Relaxed point defects in GaAlP2 (Pmc21)

Each is one defect in a periodic cell, named by the atoms that it adds and removes. Nearby atoms may have rearranged, and its site needn't be the most stable one. Unless it was free, the lattice is the bulk crystal's, which may come from another functional.

One interstitial P atom (Al12Ga12P25, charge -2, atomic moments summing to 0.5 μB), relaxed in r2SCAN:
49
Lattice="3.8565 -6.6762 6.3479 3.8565 -6.6762 -6.3479 7.7129 6.6762 0" pbc="T T T"
P 5.806 -7.758 -3.972
P 3.9 -4.498 -3.982
P 7.8 -4.486 -4.036
P 9.638 -1.095 -4.031
Al 9.776 -5.684 -3.334
Al 5.874 -5.559 -3.198
Ga 3.941 -2.26 -3.183
Ga 7.766 -2.273 -3.233
Al 9.661 1.081 -3.191
Ga 11.574 -2.028 -3.113
P 9.669 -5.595 -0.903
P 13.471 -5.58 -0.876
P 7.705 -2.267 -0.868
P 5.775 1.136 -0.864
P 7.655 -8.957 -0.765
P 5.789 -5.586 -0.824
P 3.914 -2.216 -0.807
P 9.632 1.118 -0.819
P 7.776 4.443 -0.77
P 11.488 -2.148 -0.75
Al 9.628 -7.806 -0.068
Al 13.511 -7.794 -0.066
Ga 7.737 -4.476 -0.074
Ga 11.567 -4.427 -0.063
Ga 3.854 2.237 -0.063
Ga 7.692 -11.183 -0.01
Al 5.747 -7.813 0.012
Ga 3.851 -4.448 -0.024
Al 1.976 -1.128 0.001
Al 5.856 -1.072 0.093
Ga 7.704 2.231 0.084
Al 9.491 -1.065 0.175
P 7.589 -0.088 1.615
P 9.693 -7.815 2.319
P 3.743 -4.64 2.349
P 7.696 -4.469 2.309
P 11.619 -4.518 2.33
P 5.893 -7.831 2.374
P 5.462 -1.346 2.446
P 9.918 -1.352 2.497
P 7.733 2.494 2.469
Al 5.768 -5.594 3.13
Al 9.643 -5.563 3.115
Ga 7.705 -2.192 3.077
Al 9.46 0.92 3.058
Ga 3.647 -2.483 3.236
Ga 11.796 -2.362 3.24
P 5.784 -5.577 5.511
P 7.707 -2.215 5.484

One interstitial Ga atom (Al12Ga13P24, charge +3), loosely relaxed in r2SCAN:
49
Lattice="3.8565 -6.6762 6.3479 3.8565 -6.6762 -6.3479 7.7129 6.6762 0" pbc="T T T"
P 5.789 -7.789 -3.966
P 7.721 -4.455 -3.985
P 9.664 -1.091 -4.012
P 3.886 -4.473 -3.949
Al 5.815 -5.579 -3.173
Al 9.662 -5.556 -3.205
Ga 7.822 -2.264 -3.213
Ga 11.575 -2.234 -3.213
Al 9.674 1.115 -3.155
Ga 3.871 -2.31 -3.097
P 7.711 -2.114 -0.853
P 7.723 -8.866 -0.766
P 5.808 -5.564 -0.768
P 9.654 -5.567 -0.803
P 13.527 -5.529 -0.804
P 11.5 -2.275 -0.844
P 3.878 -2.206 -0.765
P 5.833 1.141 -0.786
P 9.688 1.15 -0.794
P 7.765 4.473 -0.803
Al 5.662 -7.862 -0.088
Al 9.773 -7.852 -0.108
Ga 7.742 -4.292 -0.11
Ga 7.735 -11.114 0.04
Al 13.555 -7.753 -0.034
Ga 11.6 -4.466 0.01
Ga 3.872 -4.413 0.047
Al 1.954 -1.087 0.012
Al 5.776 -1.072 -0.001
Al 9.664 -1.062 -0.022
Ga 3.9 2.216 -0.004
Ga 7.76 2.254 0.004
Ga 7.701 -6.651 1.161
P 9.606 -7.758 2.332
P 9.669 -1.091 2.342
P 5.845 -7.754 2.359
P 7.738 -4.477 2.357
P 3.857 -4.425 2.404
P 11.623 -4.443 2.364
P 5.785 -1.117 2.367
P 7.729 2.231 2.371
Al 5.744 -5.509 3.242
Al 9.724 -5.518 3.223
Ga 11.496 -2.275 3.207
Ga 3.853 -2.202 3.176
Ga 7.735 -2.13 3.153
Al 9.648 1.138 3.179
P 7.812 -2.259 5.503
P 5.812 -5.53 5.58

One interstitial Ga atom (Al12Ga13P24, charge +1), loosely relaxed in r2SCAN:
49
Lattice="3.8565 -6.6762 6.3479 3.8565 -6.6762 -6.3479 7.7129 6.6762 0" pbc="T T T"
P 5.785 -7.804 -4
P 3.855 -4.559 -4.042
P 7.708 -4.458 -3.991
P 9.637 -1.131 -4.013
Ga 3.861 -2.387 -3.293
Al 5.802 -5.589 -3.207
Al 9.64 -5.558 -3.204
Ga 7.724 -2.237 -3.203
Ga 11.563 -2.231 -3.202
Al 9.627 1.078 -3.202
Ga 3.859 -0.031 -2.065
P 7.718 -8.895 -0.84
P 5.797 -5.556 -0.837
P 9.642 -5.551 -0.83
P 13.485 -5.558 -0.843
P 3.858 -2.244 -0.829
P 7.732 -2.215 -0.837
P 11.567 -2.213 -0.837
P 5.822 1.147 -0.833
P 9.634 1.121 -0.835
P 7.699 4.465 -0.842
Al 5.788 -7.789 -0.052
Ga 11.571 -4.431 -0.053
Ga 7.666 -11.107 -0.048
Al 9.641 -7.78 -0.046
Al 13.495 -7.776 -0.032
Ga 3.855 -4.491 -0.033
Ga 7.719 -4.433 -0.043
Al 1.887 -1.121 -0.01
Al 5.831 -1.12 -0.007
Al 9.647 -1.106 -0.036
Ga 3.859 2.291 0
Ga 7.753 2.273 0.002
P 5.786 -7.801 2.335
P 9.651 -7.805 2.336
P 3.807 -4.439 2.324
P 7.718 -4.427 2.329
P 11.62 -4.426 2.315
P 9.642 -1.111 2.334
P 5.782 -1.111 2.352
P 7.709 2.226 2.355
Al 5.719 -5.509 3.079
Al 9.718 -5.509 3.083
Ga 3.857 -2.228 3.137
Ga 7.72 -2.215 3.139
Ga 11.562 -2.22 3.139
Al 9.622 1.104 3.141
P 5.759 -5.532 5.509
P 7.72 -2.198 5.509

One interstitial Ga atom (Al12Ga13P24, charge +2, atomic moments summing to 0.6 μB), loosely relaxed in r2SCAN:
49
Lattice="3.8565 -6.6762 6.3479 3.8565 -6.6762 -6.3479 7.7129 6.6762 0" pbc="T T T"
P 5.797 -7.791 -3.969
P 3.877 -4.471 -3.963
P 7.727 -4.45 -3.98
P 9.669 -1.096 -4.002
Al 5.81 -5.57 -3.18
Al 9.663 -5.555 -3.199
Ga 7.802 -2.245 -3.203
Ga 11.579 -2.232 -3.205
Al 9.667 1.114 -3.164
Ga 3.879 -2.297 -3.118
P 7.723 -8.89 -0.787
P 9.659 -5.555 -0.806
P 5.802 -5.545 -0.788
P 13.521 -5.54 -0.807
P 11.52 -2.258 -0.835
P 3.879 -2.203 -0.775
P 7.723 -2.113 -0.844
P 5.821 1.143 -0.786
P 9.681 1.151 -0.799
P 7.752 4.467 -0.798
Al 5.693 -7.842 -0.079
Al 9.748 -7.839 -0.088
Ga 7.739 -4.292 -0.103
Ga 7.726 -11.117 0.022
Al 13.547 -7.761 -0.021
Ga 11.597 -4.458 0.005
Ga 3.874 -4.416 0.026
Al 1.949 -1.094 0.007
Al 5.783 -1.074 -0.003
Al 9.668 -1.062 -0.015
Ga 3.889 2.228 0
Ga 7.755 2.25 0.008
Ga 7.713 -6.654 1.191
P 5.804 -7.783 2.368
P 9.655 -7.781 2.352
P 3.858 -4.437 2.388
P 7.736 -4.447 2.366
P 11.613 -4.444 2.365
P 5.792 -1.114 2.367
P 9.668 -1.097 2.351
P 7.733 2.229 2.371
Al 5.75 -5.523 3.225
Al 9.715 -5.526 3.215
Ga 11.523 -2.26 3.204
Ga 3.864 -2.217 3.173
Ga 7.739 -2.151 3.165
Al 9.65 1.129 3.175
P 7.796 -2.242 5.517
P 5.808 -5.538 5.572

One interstitial Al atom (Al13Ga12P24, charge +3), relaxed in r2SCAN:
49
Lattice="3.8565 -6.6762 6.3479 3.8565 -6.6762 -6.3479 7.7129 6.6762 0" pbc="T T T"
P 5.794 -7.811 -4.004
P 3.849 -4.494 -3.98
P 9.625 -1.164 -3.978
P 7.694 -4.458 -3.943
Al 5.772 -5.579 -3.172
Ga 3.836 -2.28 -3.224
Ga 7.69 -2.239 -3.157
Ga 11.575 -2.191 -3.202
Al 9.641 1.074 -3.199
Al 9.581 -5.548 -3.116
P 3.765 -2.312 -0.853
P 11.664 -2.303 -0.851
P 7.695 4.513 -0.854
P 7.75 -8.925 -0.802
P 5.796 -5.57 -0.808
P 9.644 -5.569 -0.775
P 13.52 -5.58 -0.792
P 5.794 1.072 -0.761
P 9.632 1.064 -0.788
P 7.706 -2.213 -0.742
Al 5.633 -1.221 -0.095
Al 9.774 -1.221 -0.116
Ga 7.721 2.339 -0.121
Ga 7.739 -11.148 0.001
Al 5.833 -7.793 -0.033
Al 9.649 -7.802 0.01
Al 13.475 -7.791 -0.002
Ga 3.873 -4.5 0.008
Ga 7.711 -4.474 0.041
Ga 11.589 -4.502 -0.005
Al 1.931 -1.103 -0.022
Ga 3.85 2.226 0.044
Al 7.701 -0.029 1.191
P 5.784 -7.805 2.336
P 5.831 -1.111 2.338
P 9.588 -1.115 2.316
P 7.724 2.139 2.338
P 9.627 -7.831 2.384
P 3.898 -4.474 2.363
P 7.727 -4.508 2.4
P 11.56 -4.495 2.364
Ga 11.652 -2.3 3.133
Al 5.8 -5.599 3.192
Al 9.655 -5.619 3.178
Ga 3.778 -2.302 3.206
Ga 7.712 -2.343 3.242
Al 9.715 1.12 3.216
P 5.812 -5.569 5.552
P 7.719 -2.241 5.577

One interstitial Al atom (Al13Ga12P24, charge +2, atomic moments summing to 0.5 μB), loosely relaxed in r2SCAN:
49
Lattice="3.8565 -6.6762 6.3479 3.8565 -6.6762 -6.3479 7.7129 6.6762 0" pbc="T T T"
P 5.8 -7.816 -3.996
P 3.855 -4.492 -3.978
P 7.695 -4.478 -3.96
P 9.626 -1.158 -3.979
Al 5.774 -5.59 -3.174
Ga 3.84 -2.276 -3.207
Ga 7.697 -2.259 -3.167
Ga 11.579 -2.204 -3.197
Al 9.642 1.078 -3.191
Al 9.589 -5.56 -3.127
P 7.737 -8.929 -0.797
P 5.79 -5.582 -0.808
P 9.647 -5.578 -0.78
P 13.512 -5.578 -0.79
P 3.786 -2.297 -0.839
P 11.642 -2.286 -0.842
P 7.708 -2.244 -0.774
P 5.788 1.087 -0.777
P 9.635 1.076 -0.791
P 7.706 4.524 -0.845
Al 5.672 -1.206 -0.089
Al 9.74 -1.208 -0.1
Ga 7.716 2.345 -0.113
Ga 7.735 -11.15 0.005
Al 5.82 -7.802 -0.021
Al 9.646 -7.811 0.007
Al 13.479 -7.792 -0.001
Ga 3.868 -4.496 0.002
Ga 7.708 -4.479 0.02
Ga 11.583 -4.487 -0.001
Al 1.938 -1.103 -0.014
Ga 3.853 2.218 0.025
Al 7.707 -0.018 1.215
P 5.787 -7.812 2.345
P 5.801 -1.132 2.345
P 9.626 -1.135 2.332
P 7.722 2.169 2.347
P 9.633 -7.831 2.382
P 3.889 -4.477 2.364
P 7.718 -4.509 2.384
P 11.564 -4.491 2.368
Ga 11.626 -2.282 3.144
Al 5.794 -5.602 3.182
Al 9.649 -5.61 3.174
Ga 3.81 -2.29 3.202
Ga 7.715 -2.336 3.226
Al 9.707 1.113 3.211
P 5.806 -5.568 5.545
P 7.719 -2.242 5.569

P in place of one Al atom (Al11Ga12P25, charge +2), relaxed in r2SCAN:
48
Lattice="3.8565 -6.6762 6.3479 3.8565 -6.6762 -6.3479 7.7129 6.6762 0" pbc="T T T"
P 5.76 -7.791 -3.967
P 3.859 -4.446 -3.971
P 7.695 -4.443 -3.968
P 9.632 -1.121 -3.964
Al 5.774 -5.565 -3.176
Al 9.642 -5.522 -3.232
Ga 3.88 -2.223 -3.213
Ga 7.685 -2.207 -3.21
Ga 11.55 -2.235 -3.159
Al 9.644 1.118 -3.194
P 9.63 -5.552 -0.852
P 7.71 -8.893 -0.837
P 5.787 -5.561 -0.803
P 13.489 -5.55 -0.784
P 3.966 -2.155 -0.765
P 7.622 -2.154 -0.763
P 11.533 -2.227 -0.792
P 5.798 1.018 -0.763
P 9.68 1.162 -0.816
P 7.724 4.427 -0.803
Al 9.638 -7.794 -0.052
Ga 7.703 -11.105 -0.003
Al 5.773 -7.797 -0.007
Al 13.508 -7.783 -0.004
Ga 7.695 -4.48 0.021
Ga 3.908 -4.448 0.035
Ga 11.552 -4.449 0
Al 1.919 -1.09 0.03
P 5.791 -1.096 0
Al 9.656 -1.044 0.027
Ga 3.8 2.219 0.015
Ga 7.773 2.223 0.04
P 9.637 -7.799 2.328
P 5.78 -1.13 2.258
P 5.79 -7.808 2.381
P 3.859 -4.473 2.381
P 7.714 -4.486 2.384
P 11.561 -4.469 2.38
P 9.662 -1.112 2.381
P 7.732 2.224 2.386
Al 9.651 -5.604 3.138
Ga 3.801 -2.263 3.139
Ga 7.765 -2.267 3.122
Al 5.779 -5.583 3.176
Ga 11.582 -2.254 3.171
Al 9.642 1.105 3.198
P 5.763 -5.569 5.547
P 7.731 -2.24 5.503

P in place of one Ga atom (Al24Ga23P49, charge +2), relaxed in r2SCAN:
96
Lattice="0 -13.3525 0 11.5694 -6.6762 0 0 -6.6762 12.6958" pbc="T T T"
Ga 7.704 -17.736 0.036
Al 9.602 -14.485 0.022
Al 5.761 -14.446 0.008
Ga 3.873 -11.061 0.035
Ga 7.717 -11.118 0.005
Ga 11.568 -11.142 0.011
Al 1.973 -7.802 0.021
Al 5.81 -7.771 0.006
Al 9.688 -7.82 0.022
Ga 3.859 -4.446 0.005
Al 1.894 -1.137 0.021
P 0.004 -11.123 2.247
P 7.705 -17.792 2.384
P 1.936 -14.482 2.374
P 5.786 -14.465 2.375
P 9.627 -14.46 2.375
P 3.877 -11.117 2.384
P 7.716 -11.125 2.371
P 1.952 -7.781 2.374
P 5.788 -7.789 2.373
P 9.644 -7.808 2.375
P 0.004 -4.452 2.375
P 3.866 -4.454 2.371
Al 9.608 -18.937 3.134
Al 1.971 -12.259 3.132
Ga 0.006 -8.842 3.14
Ga 3.873 -15.588 3.183
Ga 7.706 -15.57 3.197
Al 5.803 -12.241 3.181
Al 9.642 -12.223 3.169
Ga 3.871 -8.895 3.198
Ga 7.704 -8.907 3.182
Al 5.78 -5.565 3.182
Al 1.936 -5.545 3.169
Ga 0.007 -2.231 3.181
P 9.657 -18.901 5.511
P 0.001 -15.566 5.543
P 1.921 -12.227 5.509
P 9.64 -12.233 5.538
P 0.002 -8.904 5.515
P 1.935 -5.558 5.538
P 5.787 -18.904 5.553
P 3.859 -15.569 5.552
P 7.713 -15.565 5.559
P 5.789 -12.228 5.552
P 3.861 -8.889 5.56
P 7.716 -8.893 5.551
Al 9.645 -21.136 6.33
Ga 3.855 -17.797 6.348
Ga 7.72 -17.795 6.339
Al 1.928 -14.461 6.329
Al 5.783 -14.458 6.346
Al 9.646 -14.46 6.332
Ga 0.004 -11.121 6.333
Ga 3.855 -11.119 6.339
Ga 7.719 -11.119 6.348
Al 1.927 -7.785 6.333
Al 5.791 -7.782 6.347
Ga 0.002 -4.445 6.298
P 5.785 -21.139 8.721
P 9.647 -21.142 8.719
P 0.004 -17.805 8.678
P 3.855 -17.803 8.733
P 7.725 -17.804 8.718
P 1.931 -14.465 8.718
P 5.791 -14.463 8.72
P 9.65 -14.462 8.72
P 0.005 -11.129 8.704
P 3.855 -11.13 8.718
P 7.725 -11.128 8.733
P 1.926 -7.784 8.721
Ga 7.712 -22.249 9.507
Al 1.909 -18.897 9.477
Al 5.791 -18.908 9.511
Al 9.652 -18.91 9.513
Ga 0.006 -15.602 9.463
Ga 3.865 -15.572 9.508
Ga 7.719 -15.575 9.514
Al 1.928 -12.233 9.513
Al 5.79 -12.232 9.511
Al 9.671 -12.223 9.475
Ga 0.004 -8.908 9.507
Ga 3.858 -8.9 9.513
P 7.689 -22.226 11.883
P 5.758 -18.894 11.889
P 9.653 -18.94 11.889
P 1.829 -18.841 11.931
P 0.007 -15.685 11.921
P 3.882 -15.551 11.883
P 7.74 -15.546 11.891
P 1.919 -12.257 11.89
P 5.823 -12.218 11.889
P 9.743 -12.174 11.929
P 0.009 -8.922 11.881
P 3.837 -8.874 11.889
P 11.566 -24.474 12.683

Ga in place of one P atom (Al24Ga25P47, charge -2), relaxed in r2SCAN:
96
Lattice="0 -13.3525 0 11.5694 -6.6762 0 0 -6.6762 12.6958" pbc="T T T"
Ga 11.566 -17.786 0.01
Al 1.925 -14.461 -0.001
Al 9.647 -14.482 0.009
Ga 3.851 -11.11 0.01
Ga 7.718 -11.133 0.003
Al 5.768 -7.806 0.009
Ga 0.015 -4.454 0.007
Ga 3.833 -4.455 0.006
Ga 7.704 -4.455 0.001
Ga 1.923 -7.767 2.33
P 7.697 -17.817 2.372
P 11.534 -17.833 2.375
P 1.928 -14.46 2.372
P 5.783 -14.467 2.362
P 9.607 -14.502 2.377
P 3.88 -11.154 2.375
P 7.727 -11.142 2.374
P 5.812 -7.827 2.378
P 9.639 -7.797 2.362
P 0.002 -4.425 2.378
P 3.856 -4.422 2.378
Al 9.661 -12.265 3.148
Al 1.924 -12.218 3.148
Al 5.764 -5.589 3.149
Al 9.629 -18.929 3.151
Ga 3.865 -15.567 3.16
Ga 7.693 -15.587 3.159
Al 5.79 -12.247 3.15
Ga 0.043 -8.884 3.156
Ga 3.809 -8.881 3.154
Ga 7.727 -8.911 3.159
Ga 11.561 -8.892 3.158
Al 1.929 -5.556 3.177
P 11.563 -22.246 5.542
P 5.778 -18.927 5.536
P 9.633 -18.919 5.533
P 3.855 -15.572 5.543
P 7.707 -15.582 5.543
P 1.924 -12.23 5.536
P 5.788 -12.24 5.532
P 9.643 -12.248 5.534
P 7.71 -8.907 5.542
P 11.54 -15.591 5.566
P 3.879 -8.917 5.565
P 1.924 -5.533 5.567
Al 9.631 -21.145 6.329
Ga 3.852 -17.805 6.347
Ga 7.703 -17.812 6.338
Ga 11.556 -17.797 6.347
Al 1.924 -14.461 6.331
Al 5.785 -14.467 6.329
Al 9.638 -14.479 6.349
Ga 3.861 -11.122 6.346
Ga 7.717 -11.136 6.34
Ga 11.567 -11.127 6.348
Al 1.925 -7.799 6.297
Al 5.779 -7.806 6.35
P 11.561 -24.501 8.717
P 5.79 -21.147 8.726
P 9.629 -21.147 8.699
P 3.862 -17.825 8.715
P 7.713 -17.816 8.719
P 11.559 -17.819 8.717
P 1.924 -14.48 8.703
P 5.791 -14.471 8.699
P 9.63 -14.472 8.724
P 3.864 -11.143 8.717
P 7.707 -11.14 8.721
P 1.925 -7.799 8.697
Ga 7.713 -22.263 9.524
Ga 11.55 -22.272 9.502
Al 1.927 -18.925 9.512
Al 5.788 -18.92 9.525
Al 9.64 -18.925 9.523
Ga 3.87 -15.596 9.5
Ga 7.709 -15.587 9.524
Al 1.927 -12.237 9.495
Al 5.782 -12.25 9.526
Al 9.634 -12.244 9.523
Ga 0 -8.909 9.514
Ga 3.852 -8.909 9.512
P 11.555 -22.254 11.844
P 3.862 -15.578 11.842
P 1.924 -12.224 11.84
P 7.708 -22.252 11.895
P 1.924 -18.91 11.887
P 5.782 -18.911 11.895
P 9.647 -18.922 11.896
P 7.707 -15.579 11.894
P 5.774 -12.245 11.899
P 9.638 -12.24 11.893
P 0 -8.897 11.888
P 3.849 -8.897 11.886
Al 5.776 -21.144 12.688
Al 1.923 -14.47 12.656
Al 9.639 -14.471 12.688
